Relaxed crystal structures

LiNiO2 (C2/m), relaxed in r2SCAN:
{"group": "C2/m", "cell": {"a": 4.839, "b": 2.917, "c": 4.917, "beta": 107.23}, "sites": [["Li", "2a", 0, 0, 0], ["Ni", "2d", 0, 0.5, 0.5], ["O", "4i", 0.2502, 0, 0.7238]]}

LiNiO2 (C2/m), relaxed in r2SCAN+U:
{"group": "C2/m", "cell": {"a": 4.841, "b": 2.92, "c": 4.929, "beta": 107.1}, "sites": [["Li", "2a", 0, 0, 0], ["Ni", "2d", 0, 0.5, 0.5], ["O", "4i", 0.2517, 0, 0.7252]]}

AgNiO2 (P63/mmc), relaxed in r2SCAN:
{"group": "P6_3/mmc", "cell": {"a": 2.924, "c": 12.223}, "sites": [["Ag", "2c", "1/3", "2/3", 0.25], ["Ni", "2a", 0, 0, 0], ["O", "4f", "1/3", "2/3", 0.0797]]}

Li3MgNi4O8 (R-3m), relaxed in r2SCAN:
{"group": "R-3m", "cell": {"a": 5.798, "c": 14.098}, "sites": [["Li", "9d", 0.5, 0, 0.5], ["Mg", "3b", 0, 0, 0.5], ["Ni", "3a", 0, 0, 0], ["Ni", "9e", 0.5, 0, 0], ["O", "6c", 0, 0, 0.2463], ["O", "18h", 0.1554, 0.8446, 0.5944]]}

Li3Ni4CoO8 (C2/m), relaxed in r2SCAN:
{"group": "C2/m", "cell": {"a": 10.049, "b": 5.686, "c": 5.775, "beta": 125.1}, "sites": [["Li", "2a", 0, 0, 0], ["Li", "4e", 0.25, 0.25, 0], ["Ni", "2b", 0, 0.5, 0], ["Ni", "2c", 0, 0, 0.5], ["Ni", "4f", 0.25, 0.25, 0.5], ["Co", "2d", 0, 0.5, 0.5], ["O", "4i", 0.2507, 0, 0.7203], ["O", "4i", 0.2688, 0, 0.2919], ["O", "8j", 0.0028, 0.2621, 0.7399]]}

Li3Ni4TiO8 (C2/m), relaxed in r2SCAN:
{"group": "C2/m", "cell": {"a": 10.07, "b": 5.812, "c": 5.824, "beta": 124.84}, "sites": [["Li", "2a", 0, 0, 0], ["Li", "4e", 0.25, 0.25, 0], ["Ni", "2b", 0, 0.5, 0], ["Ni", "2c", 0, 0, 0.5], ["Ni", "4f", 0.25, 0.25, 0.5], ["Ti", "2d", 0, 0.5, 0.5], ["O", "4i", 0.2491, 0, 0.7265], ["O", "4i", 0.2605, 0, 0.275], ["O", "8j", 0.0028, 0.2603, 0.7424]]}
